Relaxed surfaces of Cd2InLiSe2S2 (Pmc21)

Miller indices refer to the conventional cell with roughly a = 4.1 Å, b = 14.5 Å, c = 6.8 Å. A slab's termination, or an adsorbate's site, needn't be the most stable one. Unless it was free, the lattice is the bulk crystal's, which may come from another functional.

A (010) slab (4 Cd, 2 In, 2 Li, 4 S and 4 Se atoms), relaxed in r2SCAN+rVV10:
16
Lattice="4.1224 0 0 0 6.7993 0 0 0 26.5981" pbc="T T F"
S 2.061 4.185 7.141
Li 2.061 6.568 7.527
S 0 0.794 8.186
In 0 3.261 8.17
Cd 0 0.074 10.569
Se 0 4.201 10.648
Cd 2.061 3.353 12.036
Se 2.061 0.741 12.06
Se 2.061 4.14 14.538
Cd 2.061 6.753 14.562
Se 0 0.802 15.95
Cd 0 3.474 16.029
S 0 4.194 18.412
In 0 6.661 18.428
Li 2.061 3.169 19.071
S 2.061 0.785 19.457

A (010) slab (8 Cd, 4 In, 4 Li, 8 S and 8 Se atoms), relaxed in r2SCAN+rVV10 with the first 16 atoms held:
32
Lattice="4.1224 0 0 0 6.7993 0 0 0 41.0917" pbc="T T F"
Se 2.061 4.1 14.536
Cd 2.061 6.71 14.562
Se 0 0.778 15.944
Cd 0 3.453 16.042
S 0 4.176 18.408
In 0 6.621 18.397
S 2.061 0.809 19.408
Li 2.061 3.332 19.381
S 2.061 4.208 21.684
Li 2.061 6.732 21.711
S 0 0.777 22.684
In 0 3.221 22.694
Cd 0 0.053 25.05
Se 0 4.178 25.148
Cd 2.061 3.31 26.53
Se 2.061 0.7 26.556
S 2.061 4.141 7.139
Li 2.061 6.525 7.529
S 0 0.754 8.186
In 0 3.22 8.167
Cd 0 0.037 10.571
Se 0 4.164 10.645
Cd 2.061 3.319 12.034
Se 2.061 0.705 12.063
Se 2.061 4.105 29.029
Cd 2.061 6.719 29.058
Se 0 0.765 30.447
Cd 0 3.437 30.521
S 0 4.153 32.906
In 0 6.619 32.924
Li 2.061 3.126 33.563
S 2.061 0.741 33.953
